Relaxed structures from a DFT study of Cu substituting for Sc at the Σ3 (112)[1-10] symmetric tilt grain boundary in L12 Al3Sc

They can include metastable forms and reference structures, such as a clean host or a free molecule. Learned potentials proposed many of the starting structures, and made any amorphous part.

A slab (Al180CuSc59, net moment 1.1 μB), relaxed in r2SCAN with the first 40 atoms held:
240
Lattice="11.5587 7.0782 0 -11.5587 7.0782 0 0 0 37.88" pbc="T T F"
Sc -2.837 4.815 17.928
Sc 2.929 4.818 17.918
Sc -2.837 11.892 17.928
Sc 2.929 11.896 17.918
Al -5.735 4.847 17.97
Al 0.047 4.75 18.023
Al 5.824 4.847 17.97
Al 0.047 11.828 18.023
Al -9.948 7.14 18.99
Al -1.516 7.138 18.99
Al 1.611 7.14 18.99
Al 10.043 7.139 18.99
Al -7.164 7.185 18.992
Al -4.304 7.18 18.992
Al 4.395 7.185 18.992
Al 7.255 7.18 18.992
Sc 0.047 2.251 20.009
Sc 0.047 9.329 20.009
Al -7.126 4.617 20.231
Al -4.346 4.615 20.234
Al 4.433 4.617 20.231
Al 7.213 4.615 20.234
Al -1.445 4.704 20.295
Al 1.534 4.707 20.292
Al -1.445 11.782 20.295
Al 1.534 11.785 20.292
Sc -2.911 2.212 20.728
Sc 2.998 2.212 20.741
Al -5.736 9.197 20.747
Al 5.823 9.198 20.747
Sc -2.911 9.29 20.728
Sc 2.998 9.29 20.741
Al -7.139 6.947 21.748
Al 4.42 6.946 21.748
Al -10.132 7.026 21.709
Al -1.352 7.026 21.714
Al 1.427 7.026 21.709
Al 10.207 7.026 21.714
Al -4.331 6.947 21.751
Al 7.228 6.947 21.751
Al 9.028 7.129 6.503
Al -2.893 7.191 6.473
Al 0.162 0.556 6.569
Al -0.114 6.994 6.706
Al 6.056 7.256 6.671
Al -5.741 7.354 6.662
Al 1.444 2.71 7.228
Al -1.476 9.428 7.228
Al 1.494 9.381 7.208
Al 4.329 9.363 7.153
Al -7.321 9.538 7.188
Al -4.206 9.473 7.222
Al 7.474 9.508 7.218
Al -1.422 2.54 7.268
Sc -0.044 12.006 7.539
Al -5.698 4.818 7.883
Al 5.771 4.813 7.915
Sc 2.944 4.881 8.035
Sc 2.994 11.803 7.987
Sc -2.795 4.839 8.072
Sc -2.952 11.867 8.089
Cu 0.089 4.916 8.234
Al -10.023 7.186 8.818
Al -7.223 7.195 8.899
Al -4.243 7.18 8.942
Al 1.473 7.191 8.919
Al 4.363 7.192 8.916
Al 10.167 7.206 8.931
Al -1.435 7.195 8.995
Al 7.36 7.225 8.994
Al 2.932 2.478 9.715
Al 2.933 9.518 9.732
Sc 5.836 9.546 9.744
Al -2.821 2.476 9.773
Sc 0.064 2.494 9.796
Sc -5.733 9.546 9.758
Al -2.849 9.534 9.776
Sc 0.04 9.554 9.77
Al -7.187 4.833 10.531
Al 1.481 4.862 10.54
Al -1.369 11.941 10.506
Al 1.464 11.94 10.463
Al -4.292 4.839 10.552
Al 7.262 4.842 10.583
Al -1.362 4.858 10.562
Al 4.375 4.853 10.553
Al 0.06 0.121 11.407
Sc -8.629 7.206 11.422
Al -5.747 7.194 11.411
Al 5.822 7.2 11.416
Sc -2.852 7.191 11.466
Al 0.049 7.215 11.45
Sc 2.934 7.206 11.451
Sc 8.728 7.198 11.472
Al -1.388 2.481 12.287
Al 1.496 2.486 12.274
Al -7.177 9.557 12.266
Al -4.296 9.552 12.281
Al -1.398 9.561 12.28
Al 1.492 9.567 12.263
Al 4.389 9.553 12.268
Al 7.27 9.555 12.275
Sc -5.735 4.846 13.069
Al -2.837 4.825 13.086
Sc 0.051 4.843 13.083
Al 2.932 4.835 13.079
Sc 5.826 4.848 13.079
Al -2.835 11.905 13.083
Sc 0.051 11.925 13.058
Al 2.93 11.91 13.056
Al -10.066 7.209 13.938
Al -7.19 7.215 13.922
Al -4.286 7.214 13.936
Al 1.49 7.214 13.947
Al 4.373 7.218 13.932
Al 7.279 7.217 13.94
Al -1.396 7.21 13.956
Al 10.171 7.21 13.951
Sc -2.848 2.479 14.843
Al 0.048 2.474 14.816
Sc 2.941 2.482 14.837
Al -5.735 9.572 14.802
Sc -2.851 9.557 14.844
Al 0.044 9.558 14.811
Sc 2.94 9.563 14.832
Al 5.825 9.576 14.804
Al -7.183 4.872 15.542
Al 4.379 4.87 15.547
Al 1.479 11.929 15.549
Al -1.389 4.848 15.561
Al 1.48 4.85 15.557
Al -4.287 4.866 15.551
Al 7.276 4.868 15.552
Al -1.386 11.926 15.556
Sc -5.735 7.222 16.407
Sc 5.825 7.223 16.41
Sc 0.047 0.113 16.482
Al -8.609 7.216 16.452
Al -2.86 7.215 16.465
Sc 0.046 7.194 16.482
Al 2.95 7.22 16.459
Al 8.701 7.215 16.463
Al -1.45 2.394 17.456
Al 1.545 2.395 17.453
Al -1.451 9.473 17.455
Al 1.545 9.475 17.453
Al -7.156 9.506 17.558
Al -4.309 9.503 17.568
Al 4.403 9.507 17.559
Al 7.25 9.504 17.575
Al -2.857 4.576 22.625
Al 2.944 4.573 22.623
Al -2.857 11.655 22.625
Al 2.944 11.652 22.623
Sc -5.739 4.563 22.656
Sc 0.046 4.615 22.651
Sc 5.819 4.563 22.656
Sc 0.046 11.694 22.651
Al -1.382 2.222 23.289
Al 1.465 2.219 23.291
Al -1.382 9.3 23.288
Al 1.465 9.298 23.291
Al 7.269 9.28 23.35
Al -7.175 9.28 23.355
Al -4.29 9.28 23.35
Al 4.383 9.28 23.355
Sc -8.63 6.974 24.237
Al -5.73 6.965 24.233
Al 0.036 6.984 24.223
Sc 2.929 6.974 24.237
Al 5.828 6.965 24.233
Al 0.036 14.063 24.223
Sc -2.843 6.971 24.262
Sc 8.715 6.971 24.262
Al -7.177 4.61 25.11
Al -4.293 4.61 25.101
Al -1.399 4.611 25.089
Al 1.488 4.612 25.101
Al 4.381 4.61 25.111
Al 7.265 4.61 25.101
Al -1.399 11.689 25.089
Al 1.488 11.69 25.1
Al -2.841 2.234 25.895
Sc 0.035 2.249 25.861
Al 2.933 2.243 25.914
Sc -5.723 9.32 25.879
Al -2.841 9.313 25.895
Sc 0.035 9.327 25.861
Al 2.933 9.321 25.914
Sc 5.836 9.32 25.879
Al -10.11 6.968 26.729
Al -7.14 6.963 26.732
Al 1.448 6.968 26.728
Al 4.419 6.963 26.731
Al -4.29 6.959 26.797
Al -1.398 6.962 26.791
Al 7.269 6.959 26.797
Al 10.16 6.962 26.791
Sc -2.843 4.563 27.541
Sc -2.843 11.641 27.541
Al -5.717 4.586 27.649
Al 0.029 4.587 27.64
Sc 2.933 4.627 27.609
Al 5.842 4.586 27.65
Al 0.029 11.665 27.639
Sc 2.933 11.705 27.608
Al 1.449 2.273 28.44
Al -7.139 9.352 28.442
Al 1.448 9.352 28.44
Al 4.42 9.353 28.441
Al -1.379 2.226 28.45
Al -4.305 9.302 28.456
Al -1.379 9.305 28.45
Al 7.253 9.302 28.455
Al -8.625 7.112 28.992
Al 2.934 7.115 28.989
Al -2.843 6.848 29.329
Al 8.715 6.847 29.33
Sc -5.773 6.953 29.366
Sc 0.09 6.952 29.363
Sc 5.784 6.953 29.366
Sc 0.089 14.03 29.363
Al -7.058 4.491 30.185
Al -4.261 4.541 30.177
Al -1.426 4.542 30.18
Al 1.365 4.491 30.178
Al 4.502 4.489 30.186
Al 7.298 4.541 30.178
Al -1.426 11.62 30.18
Al 1.366 11.57 30.177
Sc -2.841 2.107 30.911
Sc 2.938 2.115 30.923
Al 0.013 2.338 30.923
Sc -2.84 9.185 30.911
Sc 2.938 9.194 30.922
Al -5.7 9.416 30.929
Al 0.013 9.417 30.922
Al 5.858 9.417 30.928
Al -8.632 6.218 31.405
Al 2.928 6.219 31.401

A slab (Al180CuSc59, net moment 0.8 μB), relaxed in r2SCAN with the first 40 atoms held:
240
Lattice="11.5587 7.0782 0 -11.5587 7.0782 0 0 0 37.88" pbc="T T F"
Sc -2.837 4.815 17.928
Sc 2.929 4.818 17.918
Sc -2.837 11.892 17.928
Sc 2.929 11.896 17.918
Al -5.735 4.847 17.97
Al 0.047 4.75 18.023
Al 5.824 4.847 17.97
Al 0.047 11.828 18.023
Al -9.948 7.14 18.99
Al -1.516 7.138 18.99
Al 1.611 7.14 18.99
Al 10.043 7.139 18.99
Al -7.164 7.185 18.992
Al -4.304 7.18 18.992
Al 4.395 7.185 18.992
Al 7.255 7.18 18.992
Sc 0.047 2.251 20.009
Sc 0.047 9.329 20.009
Al -7.126 4.617 20.231
Al -4.346 4.615 20.234
Al 4.433 4.617 20.231
Al 7.213 4.615 20.234
Al -1.445 4.704 20.295
Al 1.534 4.707 20.292
Al -1.445 11.782 20.295
Al 1.534 11.785 20.292
Sc -2.911 2.212 20.728
Sc 2.998 2.212 20.741
Al -5.736 9.197 20.747
Al 5.823 9.198 20.747
Sc -2.911 9.29 20.728
Sc 2.998 9.29 20.741
Al -7.139 6.947 21.748
Al 4.42 6.946 21.748
Al -10.132 7.026 21.709
Al -1.352 7.026 21.714
Al 1.427 7.026 21.709
Al 10.207 7.026 21.714
Al -4.331 6.947 21.751
Al 7.228 6.947 21.751
Al -2.56 7.114 6.482
Al 8.999 7.114 6.483
Al 0.108 0.629 6.585
Al 0.108 7.707 6.584
Al -5.494 7.107 6.699
Al 6.064 7.107 6.699
Al 1.718 2.564 7.125
Al 1.718 9.643 7.124
Al -1.658 2.513 7.182
Al -7.132 9.399 7.236
Al 4.427 9.399 7.236
Al -1.658 9.591 7.182
Al -4.277 9.435 7.282
Al 7.281 9.435 7.282
Sc -0.049 4.976 7.474
Sc -0.049 12.054 7.475
Al -5.761 4.739 7.983
Al 5.798 4.738 7.983
Sc 3.022 4.819 8.02
Sc 3.022 11.897 8.019
Sc -2.984 4.816 8.106
Sc -2.984 11.894 8.106
Al -10.012 7.201 8.794
Al 1.546 7.201 8.794
Al -7.165 7.205 8.936
Al -1.417 7.204 8.917
Al 4.393 7.205 8.936
Al 10.142 7.204 8.917
Al -4.237 7.224 9.043
Al 7.322 7.224 9.043
Sc 0.057 2.498 9.682
Al 2.95 2.455 9.707
Al 2.95 9.533 9.706
Sc 0.057 9.576 9.682
Al -2.844 2.459 9.78
Sc -5.725 9.545 9.846
Al -2.844 9.537 9.78
Sc 5.834 9.546 9.846
Al -1.358 4.869 10.49
Al 1.458 4.877 10.46
Al -1.358 11.948 10.49
Al 1.458 11.955 10.46
Al -7.194 4.842 10.57
Al -4.292 4.839 10.613
Al 4.364 4.841 10.57
Al 7.266 4.839 10.613
Al 0.062 0.139 11.379
Sc -8.629 7.206 11.429
Al 0.062 7.217 11.379
Sc 2.93 7.207 11.429
Al -5.74 7.195 11.454
Sc -2.832 7.193 11.476
Al 5.819 7.195 11.454
Sc 8.727 7.193 11.476
Al 1.485 2.496 12.232
Al 1.485 9.574 12.232
Al -1.378 2.487 12.253
Al -7.184 9.548 12.297
Al -4.282 9.548 12.312
Al 4.374 9.548 12.297
Al 7.276 9.548 12.312
Al -1.378 9.565 12.253
Sc -5.737 4.84 13.09
Al -2.827 4.825 13.088
Al 2.92 4.835 13.066
Sc 5.822 4.84 13.09
Sc 0.05 4.854 13.052
Al -2.827 11.904 13.088
Sc 0.05 11.933 13.053
Al 2.92 11.913 13.066
Al -10.071 7.218 13.929
Al -7.194 7.213 13.937
Al -1.385 7.215 13.943
Al 1.487 7.217 13.929
Al 4.364 7.213 13.937
Al 10.174 7.216 13.943
Al -4.278 7.213 13.951
Al 7.281 7.213 13.951
Sc -2.842 2.479 14.847
Al 0.047 2.481 14.798
Sc 2.936 2.484 14.834
Al -5.735 9.572 14.82
Sc -2.842 9.557 14.847
Al 0.047 9.559 14.798
Sc 2.936 9.562 14.834
Al 5.824 9.572 14.82
Al -7.186 4.869 15.548
Al 1.477 4.853 15.547
Al 4.373 4.87 15.548
Al 1.477 11.931 15.547
Al -1.383 4.849 15.555
Al -4.281 4.866 15.556
Al 7.277 4.866 15.556
Al -1.383 11.927 15.555
Sc -5.735 7.219 16.415
Sc 5.824 7.219 16.415
Sc 0.046 0.117 16.475
Al -8.611 7.219 16.455
Al -2.857 7.215 16.464
Sc 0.047 7.196 16.475
Al 2.948 7.218 16.454
Al 8.702 7.215 16.464
Al -1.448 2.395 17.455
Al 1.543 2.396 17.451
Al -1.449 9.473 17.456
Al 1.544 9.474 17.451
Al -7.156 9.506 17.56
Al -4.309 9.503 17.575
Al 4.403 9.506 17.559
Al 7.25 9.504 17.574
Al -2.857 4.577 22.629
Al 2.941 4.576 22.623
Al -2.857 11.66 22.619
Al 2.946 11.655 22.623
Sc -5.737 4.563 22.66
Sc 0.044 4.615 22.655
Sc 5.817 4.563 22.654
Sc 0.049 11.694 22.65
Al -1.385 2.225 23.296
Al 1.464 2.22 23.293
Al -7.18 9.28 23.348
Al -4.293 9.276 23.339
Al -1.379 9.298 23.276
Al 1.469 9.299 23.281
Al 4.384 9.283 23.358
Al 7.27 9.283 23.356
Sc -8.627 6.976 24.239
Al -5.73 6.96 24.232
Al 0.035 6.98 24.22
Sc 2.925 6.978 24.239
Al 5.826 6.97 24.231
Al 0.037 14.067 24.221
Sc -2.844 6.968 24.273
Sc 8.714 6.977 24.267
Al -7.179 4.609 25.12
Al -4.289 4.609 25.118
Al -1.405 4.61 25.106
Al 1.488 4.612 25.11
Al 4.374 4.613 25.107
Al 7.26 4.617 25.083
Al -1.394 11.694 25.072
Al 1.495 11.692 25.096
Sc -5.73 9.32 25.848
Sc 0.041 9.328 25.829
Al -2.842 2.245 25.919
Al 2.933 2.243 25.923
Sc 0.034 2.253 25.871
Al -2.843 9.314 25.87
Al 2.933 9.322 25.923
Sc 5.836 9.324 25.889
Al -10.112 6.97 26.727
Al -7.138 6.957 26.728
Al 1.446 6.965 26.724
Al 4.419 6.965 26.729
Al -4.289 6.969 26.818
Al -1.401 6.973 26.813
Al 7.269 6.967 26.798
Al 10.16 6.971 26.794
Sc -2.843 11.652 27.483
Sc -2.843 4.594 27.591
Sc 2.956 4.623 27.633
Al 5.85 4.588 27.621
Al 0.02 11.668 27.611
Sc 2.909 11.699 27.635
Al -5.723 4.585 27.668
Al 0.036 4.585 27.66
Al -7.103 9.342 28.439
Al -4.308 9.297 28.388
Al -1.379 9.295 28.387
Al 1.409 9.342 28.437
Al -1.367 2.24 28.47
Al 1.458 2.277 28.457
Al 7.24 9.316 28.475
Al 4.411 9.356 28.46
Al -8.623 7.122 28.974
Al 2.931 7.122 28.974
Al 8.715 6.837 29.347
Sc -5.799 6.923 29.364
Sc 0.115 6.922 29.358
Sc 5.773 6.943 29.369
Sc 0.099 14.022 29.366
Al -2.841 6.995 29.476
Al 7.301 4.543 30.087
Al -1.432 11.619 30.083
Al 4.604 4.432 30.205
Al -7.074 4.466 30.207
Al 1.386 4.47 30.203
Al -4.272 4.551 30.221
Al -1.41 4.554 30.223
Al 1.262 11.511 30.199
Cu -2.846 9.557 30.353
Sc -2.84 2.117 30.919
Sc 3.014 2.086 30.923
Al 0.035 2.322 30.936
Sc 2.861 9.167 30.922
Al -5.53 9.333 30.906
Al -0.161 9.333 30.899
Al 5.837 9.398 30.943
Al -8.716 6.174 31.36
Al 3.02 6.178 31.361

A slab (Al180CuSc59, net moment 0.4 μB), relaxed in r2SCAN with the first 40 atoms held:
240
Lattice="11.5587 7.0782 0 -11.5587 7.0782 0 0 0 37.88" pbc="T T F"
Sc -2.837 4.815 17.928
Sc 2.929 4.818 17.918
Sc -2.837 11.892 17.928
Sc 2.929 11.896 17.918
Al -5.735 4.847 17.97
Al 0.047 4.75 18.023
Al 5.824 4.847 17.97
Al 0.047 11.828 18.023
Al -9.948 7.14 18.99
Al -1.516 7.138 18.99
Al 1.611 7.14 18.99
Al 10.043 7.139 18.99
Al -7.164 7.185 18.992
Al -4.304 7.18 18.992
Al 4.395 7.185 18.992
Al 7.255 7.18 18.992
Sc 0.047 2.251 20.009
Sc 0.047 9.329 20.009
Al -7.126 4.617 20.231
Al -4.346 4.615 20.234
Al 4.433 4.617 20.231
Al 7.213 4.615 20.234
Al -1.445 4.704 20.295
Al 1.534 4.707 20.292
Al -1.445 11.782 20.295
Al 1.534 11.785 20.292
Sc -2.911 2.212 20.728
Sc 2.998 2.212 20.741
Al -5.736 9.197 20.747
Al 5.823 9.198 20.747
Sc -2.911 9.29 20.728
Sc 2.998 9.29 20.741
Al -7.139 6.947 21.748
Al 4.42 6.946 21.748
Al -10.132 7.026 21.709
Al -1.352 7.026 21.714
Al 1.427 7.026 21.709
Al 10.207 7.026 21.714
Al -4.331 6.947 21.751
Al 7.228 6.947 21.751
Al -2.494 7.132 6.45
Al 9.117 7.178 6.463
Al 0.107 7.713 6.583
Al 0.227 0.956 6.701
Al -5.251 6.875 6.651
Al 6.165 7.065 6.715
Al 2.146 2.849 7.106
Al -6.99 8.995 7.144
Al -1.648 9.659 7.144
Al 1.695 9.667 7.107
Al -1.724 2.601 7.187
Al 4.412 9.332 7.223
Al -4.292 9.371 7.266
Al 7.254 9.438 7.303
Sc -0.036 12.201 7.431
Sc 0.091 4.932 7.474
Al -5.772 4.664 8.013
Al 5.484 4.716 7.985
Sc 3.031 11.887 8.03
Sc -3.096 11.958 8.024
Sc -3.007 4.868 8.095
Cu 2.884 4.941 8.528
Al -9.915 7.224 8.805
Al 1.544 7.173 8.769
Al 4.333 7.123 8.852
Al -1.385 7.183 8.904
Al 10.12 7.242 8.931
Al -7.091 7.119 8.988
Al -4.22 7.235 9.066
Al 7.304 7.257 9.076
Sc 0.093 2.483 9.664
Al 3.014 2.482 9.688
Al 2.934 9.497 9.674
Sc 0.046 9.593 9.665
Al -2.844 2.483 9.787
Sc -5.695 9.531 9.848
Al -2.846 9.569 9.753
Sc 5.815 9.526 9.857
Al 1.446 11.965 10.446
Al -1.342 4.859 10.473
Al 1.435 4.864 10.527
Al -1.377 11.968 10.45
Al -7.199 4.815 10.588
Al -4.291 4.833 10.619
Al 4.367 4.823 10.597
Al 7.245 4.853 10.595
Al 0.067 0.143 11.366
Sc -8.617 7.202 11.442
Al 0.063 7.22 11.375
Sc 2.923 7.199 11.426
Al 5.805 7.179 11.445
Al -5.727 7.186 11.462
Sc -2.812 7.196 11.465
Sc 8.719 7.199 11.478
Al -1.369 2.49 12.246
Al 1.493 2.5 12.221
Al -1.379 9.574 12.24
Al 1.48 9.575 12.217
Al -7.177 9.548 12.29
Al 4.365 9.534 12.296
Al -4.27 9.557 12.305
Al 7.28 9.551 12.312
Sc 0.048 11.938 13.038
Sc -5.739 4.833 13.091
Al -2.828 4.825 13.086
Al 2.917 4.836 13.073
Sc 5.827 4.84 13.1
Sc 0.043 4.858 13.07
Al -2.826 11.909 13.078
Al 2.916 11.907 13.066
Al -10.071 7.215 13.929
Al -7.19 7.21 13.941
Al -1.386 7.221 13.94
Al 1.485 7.22 13.929
Al 4.361 7.209 13.938
Al 10.176 7.217 13.94
Al -4.273 7.211 13.95
Al 7.281 7.214 13.951
Sc -2.839 2.48 14.848
Al 0.05 2.481 14.798
Sc 2.939 2.484 14.82
Al -5.731 9.571 14.823
Sc -2.841 9.562 14.841
Al 0.046 9.562 14.792
Sc 2.933 9.56 14.83
Al 5.824 9.569 14.823
Al -7.187 4.865 15.547
Al 1.475 11.929 15.545
Al 1.476 4.85 15.551
Al -4.28 4.866 15.555
Al -1.385 4.85 15.558
Al 4.374 4.867 15.552
Al 7.28 4.867 15.557
Al -1.382 11.929 15.551
Sc -5.734 7.216 16.416
Sc 5.825 7.217 16.414
Sc 0.047 0.117 16.475
Al -8.611 7.219 16.453
Al -2.856 7.216 16.464
Sc 0.045 7.196 16.474
Al 2.947 7.218 16.453
Al 8.703 7.215 16.465
Al 1.544 2.397 17.448
Al 1.543 9.474 17.449
Al -1.448 2.396 17.456
Al -1.449 9.474 17.454
Al -7.156 9.507 17.558
Al -4.309 9.504 17.569
Al 4.403 9.506 17.556
Al 7.25 9.503 17.575
Al -2.857 4.577 22.625
Al 2.944 4.574 22.624
Al -2.857 11.655 22.625
Al 2.943 11.652 22.623
Sc -5.739 4.564 22.656
Sc 0.046 4.616 22.652
Sc 5.819 4.563 22.656
Sc 0.046 11.694 22.651
Al -1.383 2.222 23.289
Al 1.465 2.22 23.291
Al -4.29 9.28 23.349
Al -1.382 9.3 23.289
Al 1.465 9.298 23.291
Al -7.176 9.281 23.356
Al 4.383 9.281 23.355
Al 7.268 9.28 23.35
Sc -8.63 6.974 24.237
Al -5.73 6.966 24.233
Al 0.036 6.984 24.223
Sc 2.929 6.974 24.237
Al 5.828 6.966 24.233
Al 0.036 14.062 24.223
Sc -2.843 6.971 24.262
Sc 8.715 6.971 24.262
Al -7.178 4.61 25.111
Al -4.293 4.611 25.101
Al -1.399 4.611 25.089
Al 1.488 4.612 25.1
Al 4.381 4.61 25.11
Al 7.265 4.611 25.101
Al -1.399 11.69 25.089
Al 1.488 11.69 25.101
Al -2.841 2.235 25.895
Sc 0.035 2.25 25.861
Al 2.933 2.243 25.914
Sc -5.723 9.32 25.879
Al -2.841 9.313 25.896
Sc 0.035 9.328 25.861
Al 2.933 9.322 25.915
Sc 5.836 9.32 25.879
Al -10.111 6.968 26.728
Al -7.139 6.963 26.731
Al 1.448 6.968 26.729
Al 4.418 6.963 26.732
Al -4.29 6.959 26.797
Al -1.398 6.962 26.791
Al 7.269 6.959 26.797
Al 10.16 6.962 26.791
Sc -2.843 4.563 27.541
Sc -2.844 11.641 27.541
Al -5.717 4.586 27.65
Al 0.029 4.588 27.64
Sc 2.933 4.627 27.606
Al 5.842 4.586 27.65
Al 0.028 11.665 27.64
Sc 2.933 11.706 27.61
Al -1.379 2.227 28.45
Al 1.448 2.275 28.44
Al -7.138 9.353 28.442
Al 1.449 9.351 28.44
Al 4.419 9.351 28.442
Al -4.306 9.302 28.455
Al -1.38 9.305 28.451
Al 7.253 9.303 28.456
Al -8.625 7.116 28.988
Al 2.934 7.11 28.995
Al -2.844 6.848 29.33
Al 8.715 6.848 29.329
Sc -5.775 6.954 29.366
Sc 0.088 6.952 29.364
Sc 5.786 6.954 29.366
Sc 0.09 14.031 29.363
Al -7.055 4.488 30.185
Al -4.26 4.541 30.178
Al -1.425 4.542 30.18
Al 1.368 4.494 30.178
Al 4.498 4.492 30.185
Al 7.297 4.542 30.177
Al -1.426 11.62 30.18
Al 1.363 11.569 30.178
Sc -2.839 2.107 30.911
Sc 2.938 2.115 30.923
Al 0.014 2.34 30.922
Sc -2.842 9.185 30.911
Sc 2.938 9.195 30.924
Al -5.702 9.418 30.927
Al 0.012 9.416 30.923
Al 5.859 9.416 30.929
Al -8.631 6.217 31.398
Al 2.927 6.22 31.41
